Relaxed structures: F-43m CuCl(110) on Pmc21 AlGaN2(100) [wurtzite (11-20)]

3 cells of CuCl(110) on 2 of AlGaN2(100), with [001] along [001]; the film is strained by −3.8% and −4.5% in the plane and +5.3% along its normal. The learned potential PET-MAD placed the film on the substrate, for up to three pairs of terminations. DFT then relaxed up to 6 Å on each side of the interface, with the rest of the substrate held and the rest of the film rigid, and the same atoms of each slab alone.

The interface (24 Al, 36 Cl, 36 Cu, 24 Ga and 48 N atoms), relaxed in r2SCAN+rVV10:
168
Lattice="5.0877 0 0 0 10.8702 0 0 0 56" pbc="T T F"
N 0.616 0.947 7.442
N 3.158 4.485 7.442
N 0.616 6.382 7.442
N 3.158 9.92 7.442
Ga 2.424 0.736 7.622
Ga 4.968 4.695 7.621
Ga 2.424 6.171 7.622
Ga 4.968 10.13 7.621
Al 0.004 1.836 8.95
Al 2.545 3.597 8.948
Al 0.004 7.271 8.95
Al 2.545 9.032 8.948
N 3.204 1.845 8.974
N 0.656 3.588 8.975
N 3.204 7.28 8.974
N 0.656 9.024 8.975
Ga 2.541 0.906 10.575
N 0.579 0.953 10.552
N 3.122 4.481 10.551
Ga 5.083 4.528 10.575
Ga 2.541 6.341 10.575
N 0.579 6.388 10.552
N 3.122 9.916 10.551
Ga 5.083 9.963 10.575
Al 5.086 1.818 12.126
N 3.194 1.85 12.125
N 0.649 3.585 12.125
Al 2.541 3.617 12.126
N 3.194 7.285 12.125
Al 5.086 7.253 12.126
N 0.649 9.02 12.125
Al 2.541 9.052 12.126
N 0.58 0.944 13.694
Ga 2.542 0.915 13.694
N 3.124 4.491 13.694
Ga 5.086 4.52 13.694
N 0.58 6.379 13.694
Ga 2.542 6.35 13.694
N 3.124 9.926 13.694
Ga 5.086 9.955 13.694
Al 0 1.816 15.265
N 3.199 1.854 15.265
N 0.655 3.581 15.265
Al 2.544 3.619 15.265
Al 0 7.251 15.265
N 3.199 7.289 15.265
N 0.655 9.017 15.265
Al 2.544 9.054 15.265
N 0.58 0.944 16.835
Ga 2.542 0.915 16.835
N 3.124 4.491 16.835
Ga 5.086 4.52 16.835
N 0.58 6.379 16.835
Ga 2.542 6.35 16.835
N 3.124 9.926 16.835
Ga 5.086 9.955 16.835
Al 0 1.816 18.406
N 3.199 1.854 18.406
N 0.655 3.581 18.406
Al 2.544 3.619 18.406
Al 0 7.251 18.406
N 3.199 7.289 18.406
N 0.655 9.017 18.406
Al 2.544 9.054 18.406
N 0.583 0.939 19.978
Ga 2.54 0.902 19.969
N 3.128 4.496 19.964
Ga 5.084 4.521 19.963
N 0.581 6.375 19.979
Ga 2.539 6.355 19.974
N 3.126 9.925 19.979
Ga 5.084 9.952 19.977
N 0.65 3.566 21.522
Al 2.538 3.589 21.499
N 3.193 7.287 21.544
Al 5.087 7.271 21.544
N 0.648 9.035 21.536
N 3.192 1.822 21.551
Al 5.086 1.796 21.554
Al 2.537 9.056 21.555
N 3.133 4.494 23.046
Ga 2.544 0.875 23.137
Ga 5.077 4.538 23.061
Ga 2.526 6.34 23.102
N 0.574 6.365 23.117
N 0.589 0.945 23.159
Ga 0.009 9.934 23.178
N 3.133 9.894 23.159
Al 2.497 3.578 24.505
N 3.234 1.929 24.647
N 0.672 3.592 24.615
Al 5.037 7.337 24.632
Al 2.46 8.898 24.648
N 0.666 8.972 24.626
Al 5.061 1.89 24.652
N 3.194 7.161 24.702
Cu 2.798 0.658 25.962
Cu 0.443 4.845 25.954
Cu 2.911 5.871 26.116
Cl 0.674 1.422 26.829
Cl 2.946 9.519 26.805
Cl 0.482 6.746 26.931
Cl 3.11 4.172 27.666
Cu 4.337 0.149 27.868
Cl 2.96 7.463 29.15
Cl 2.88 0.783 29.401
Cu 2.156 2.95 29.394
Cu 2.184 5.388 29.4
Cl 0.656 9.512 30.508
Cl 0.32 2.43 30.704
Cl 0.354 5.821 30.701
Cu 3.911 4.139 30.899
Cu 4.037 8.176 30.982
Cu 4.199 10.852 31.24
Cl 2.683 0.544 32.777
Cu 1.253 2.356 32.775
Cl 2.683 4.168 32.777
Cu 1.253 5.979 32.775
Cl 2.683 7.791 32.777
Cu 1.253 9.603 32.775
Cu 3.797 0.544 34.76
Cl 0.139 2.356 34.762
Cu 3.797 4.168 34.76
Cl 0.139 5.979 34.762
Cu 3.797 7.791 34.76
Cl 0.139 9.602 34.762
Cl 2.683 0.544 36.746
Cu 1.253 2.356 36.744
Cl 2.683 4.168 36.746
Cu 1.253 5.979 36.744
Cl 2.683 7.791 36.746
Cu 1.253 9.603 36.744
Cu 3.797 0.544 38.729
Cl 0.139 2.356 38.731
Cu 3.797 4.168 38.729
Cl 0.139 5.979 38.731
Cu 3.797 7.791 38.729
Cl 0.139 9.602 38.731
Cl 2.683 0.544 40.715
Cu 1.253 2.356 40.713
Cl 2.683 4.168 40.715
Cu 1.253 5.979 40.713
Cl 2.683 7.791 40.715
Cu 1.253 9.603 40.713
Cu 3.797 0.544 42.698
Cl 0.139 2.356 42.7
Cu 3.797 4.168 42.698
Cl 0.139 5.979 42.7
Cu 3.797 7.791 42.698
Cl 0.139 9.602 42.7
Cl 2.443 0.544 44.487
Cl 2.443 4.168 44.487
Cl 2.443 7.791 44.487
Cu 1.216 2.349 45.143
Cu 1.216 5.972 45.143
Cu 1.216 9.596 45.143
Cl 4.622 2.382 46.572
Cl 4.622 6.006 46.572
Cl 4.622 9.629 46.572
Cu 2.965 0.571 46.694
Cu 2.965 4.194 46.694
Cu 2.965 7.818 46.694
Cu 1.44 2.374 47.74
Cu 1.44 5.997 47.74
Cu 1.44 9.621 47.74
Cl 2.28 0.564 48.83
Cl 2.28 4.187 48.83
Cl 2.28 7.811 48.83

The strained slab of F-43m CuCl(110) alone (36 Cl and 36 Cu atoms), relaxed in r2SCAN+rVV10:
72
Lattice="5.0877 0 0 0 10.8702 0 0 0 35.84" pbc="T T F"
Cl 4.816 2.216 6.823
Cl 4.816 5.839 6.823
Cl 4.816 9.462 6.823
Cu 3.967 0.405 7.92
Cu 3.966 4.028 7.92
Cu 3.966 7.652 7.919
Cu 0.365 2.22 8.973
Cu 0.365 5.843 8.973
Cu 0.365 9.466 8.973
Cl 2.056 0.405 9.069
Cl 2.056 4.029 9.069
Cl 2.056 7.652 9.069
Cu 3.721 0.375 10.537
Cu 3.721 3.999 10.537
Cu 3.72 7.622 10.537
Cl 4.984 2.193 11.175
Cl 4.984 5.816 11.175
Cl 4.984 9.44 11.175
Cl 2.681 0.38 12.964
Cu 1.25 2.192 12.962
Cl 2.681 4.004 12.964
Cu 1.25 5.816 12.962
Cl 2.681 7.627 12.964
Cu 1.25 9.439 12.962
Cu 3.794 0.381 14.947
Cl 0.137 2.192 14.948
Cu 3.794 4.004 14.947
Cl 0.137 5.816 14.948
Cu 3.794 7.627 14.947
Cl 0.137 9.439 14.948
Cl 2.681 0.38 16.933
Cu 1.25 2.192 16.931
Cl 2.681 4.004 16.933
Cu 1.25 5.816 16.931
Cl 2.681 7.627 16.933
Cu 1.25 9.439 16.931
Cu 3.794 0.381 18.916
Cl 0.137 2.192 18.917
Cu 3.794 4.004 18.916
Cl 0.137 5.816 18.917
Cu 3.794 7.627 18.916
Cl 0.137 9.439 18.917
Cl 2.681 0.38 20.902
Cu 1.25 2.192 20.9
Cl 2.681 4.004 20.902
Cu 1.25 5.816 20.9
Cl 2.681 7.627 20.902
Cu 1.25 9.439 20.9
Cu 3.794 0.381 22.884
Cl 0.137 2.192 22.886
Cu 3.794 4.004 22.884
Cl 0.137 5.816 22.886
Cu 3.794 7.627 22.884
Cl 0.137 9.439 22.886
Cl 2.44 0.381 24.673
Cl 2.44 4.004 24.673
Cl 2.44 7.628 24.673
Cu 1.213 2.185 25.33
Cu 1.213 5.809 25.33
Cu 1.213 9.432 25.33
Cl 4.619 2.219 26.759
Cl 4.619 5.842 26.759
Cl 4.619 9.465 26.759
Cu 2.963 0.407 26.881
Cu 2.963 4.031 26.881
Cu 2.963 7.654 26.881
Cu 1.438 2.21 27.927
Cu 1.438 5.834 27.927
Cu 1.438 9.457 27.927
Cl 2.278 0.4 29.017
Cl 2.278 4.024 29.017
Cl 2.278 7.647 29.017

The interface (24 Al, 36 Cl, 36 Cu, 24 Ga and 48 N atoms), relaxed in r2SCAN+rVV10:
168
Lattice="5.0877 0 0 0 10.8702 0 0 0 56" pbc="T T F"
N 3.234 1.844 7.323
N 0.689 3.591 7.324
N 3.234 7.279 7.323
N 0.689 9.027 7.324
Al 4.994 1.993 7.535
Al 2.449 3.441 7.538
Al 4.994 7.428 7.535
Al 2.449 8.876 7.538
Ga 2.554 0.9 8.84
Ga 0.01 4.534 8.841
Ga 2.554 6.335 8.84
Ga 0.01 9.969 8.841
N 0.597 0.937 8.892
N 3.14 4.497 8.893
N 0.597 6.372 8.892
N 3.14 9.932 8.893
Al 0.003 1.819 10.482
N 3.195 1.842 10.457
N 0.65 3.593 10.457
Al 2.546 3.615 10.483
Al 0.003 7.254 10.482
N 3.195 7.277 10.457
N 0.65 9.028 10.457
Al 2.546 9.05 10.483
N 0.588 0.94 12.035
Ga 2.547 0.913 12.032
Ga 0.003 4.521 12.031
N 3.132 4.494 12.035
Ga 2.547 6.348 12.032
N 0.588 6.375 12.035
N 3.132 9.929 12.035
Ga 0.003 9.956 12.031
Al 0 1.816 13.6
N 3.199 1.854 13.6
N 0.655 3.581 13.6
Al 2.544 3.619 13.6
Al 0 7.251 13.6
N 3.199 7.289 13.6
N 0.655 9.017 13.6
Al 2.544 9.054 13.6
N 0.58 0.944 15.171
Ga 2.542 0.915 15.171
N 3.124 4.491 15.171
Ga 5.086 4.52 15.171
N 0.58 6.379 15.171
Ga 2.542 6.35 15.171
N 3.124 9.926 15.171
Ga 5.086 9.955 15.171
Al 0 1.816 16.742
N 3.199 1.854 16.742
N 0.655 3.581 16.742
Al 2.544 3.619 16.742
Al 0 7.251 16.742
N 3.199 7.289 16.742
N 0.655 9.017 16.742
Al 2.544 9.054 16.742
N 0.58 0.944 18.312
Ga 2.542 0.915 18.312
N 3.124 4.491 18.312
Ga 5.086 4.52 18.312
N 0.58 6.379 18.312
Ga 2.542 6.35 18.312
N 3.124 9.926 18.312
Ga 5.086 9.955 18.312
N 3.194 1.846 19.89
Al 5.087 1.811 19.899
N 0.651 3.58 19.881
Al 2.541 3.611 19.869
N 3.191 7.279 19.892
Al 5.084 7.253 19.887
N 0.648 9.021 19.879
Al 2.538 9.051 19.873
N 3.122 4.491 21.417
Ga 5.073 4.519 21.432
N 3.126 9.93 21.409
Ga 5.076 9.976 21.444
Ga 2.545 0.907 21.471
N 0.581 0.965 21.488
Ga 2.538 6.349 21.473
N 0.575 6.372 21.461
N 0.662 3.59 23.047
Al 2.545 3.605 22.981
Al 5.084 7.295 23.021
N 0.668 9.022 22.987
Al 2.546 9.068 23.009
Al 0.003 1.808 23.114
N 3.207 1.866 23.057
N 3.2 7.299 23.052
N 3.163 4.606 24.393
Ga 5.037 4.714 24.407
N 3.164 9.96 24.447
Ga 2.511 0.793 24.534
Ga 5.007 9.96 24.518
N 0.634 0.882 24.615
Ga 2.509 6.377 24.62
N 0.615 6.462 24.602
Cu 3.226 3.548 25.893
Cu 5.051 7.676 25.962
Cu 0.547 0.816 26.555
Cl 3.158 6.357 26.83
Cl 3.39 1.712 26.889
Cl 4.378 9.357 27.2
Cl 0.599 4.006 28.107
Cu 2.526 9.251 28.481
Cl 1.249 0.457 28.721
Cl 1.171 7.508 28.998
Cu 2.008 2.727 29.276
Cu 2.005 5.33 29.252
Cu 0.216 4.025 30.48
Cu 0.004 0.414 30.578
Cl 3.654 2.281 30.699
Cl 3.658 5.747 30.707
Cu 4.843 7.782 30.707
Cl 3.533 9.591 30.677
Cl 1.018 0.41 32.647
Cu 2.448 2.222 32.645
Cl 1.018 4.034 32.647
Cu 2.448 5.846 32.645
Cl 1.018 7.657 32.647
Cu 2.448 9.469 32.645
Cu 4.992 0.411 34.63
Cl 3.562 2.222 34.631
Cu 4.992 4.034 34.63
Cl 3.562 5.845 34.631
Cu 4.992 7.657 34.63
Cl 3.562 9.469 34.631
Cl 1.018 0.41 36.616
Cu 2.448 2.222 36.614
Cl 1.018 4.034 36.616
Cu 2.448 5.846 36.614
Cl 1.018 7.657 36.616
Cu 2.448 9.469 36.614
Cu 4.992 0.411 38.599
Cl 3.562 2.222 38.6
Cu 4.992 4.034 38.599
Cl 3.562 5.845 38.6
Cu 4.992 7.657 38.599
Cl 3.562 9.469 38.6
Cl 1.018 0.41 40.585
Cu 2.448 2.222 40.583
Cl 1.018 4.034 40.585
Cu 2.448 5.846 40.583
Cl 1.018 7.657 40.585
Cu 2.448 9.469 40.583
Cu 4.992 0.411 42.568
Cl 3.562 2.222 42.569
Cu 4.992 4.034 42.568
Cl 3.562 5.845 42.569
Cu 4.992 7.657 42.568
Cl 3.562 9.469 42.569
Cl 1.258 0.411 44.356
Cl 1.258 4.034 44.356
Cl 1.258 7.658 44.356
Cu 2.485 2.215 45.013
Cu 2.485 5.838 45.013
Cu 2.485 9.462 45.013
Cl 4.167 2.248 46.442
Cl 4.167 5.872 46.442
Cl 4.167 9.495 46.442
Cu 0.736 0.437 46.564
Cu 0.736 4.061 46.564
Cu 0.736 7.684 46.564
Cu 2.261 2.24 47.61
Cu 2.261 5.864 47.61
Cu 2.261 9.487 47.61
Cl 1.42 0.43 48.7
Cl 1.42 4.054 48.7
Cl 1.42 7.677 48.7
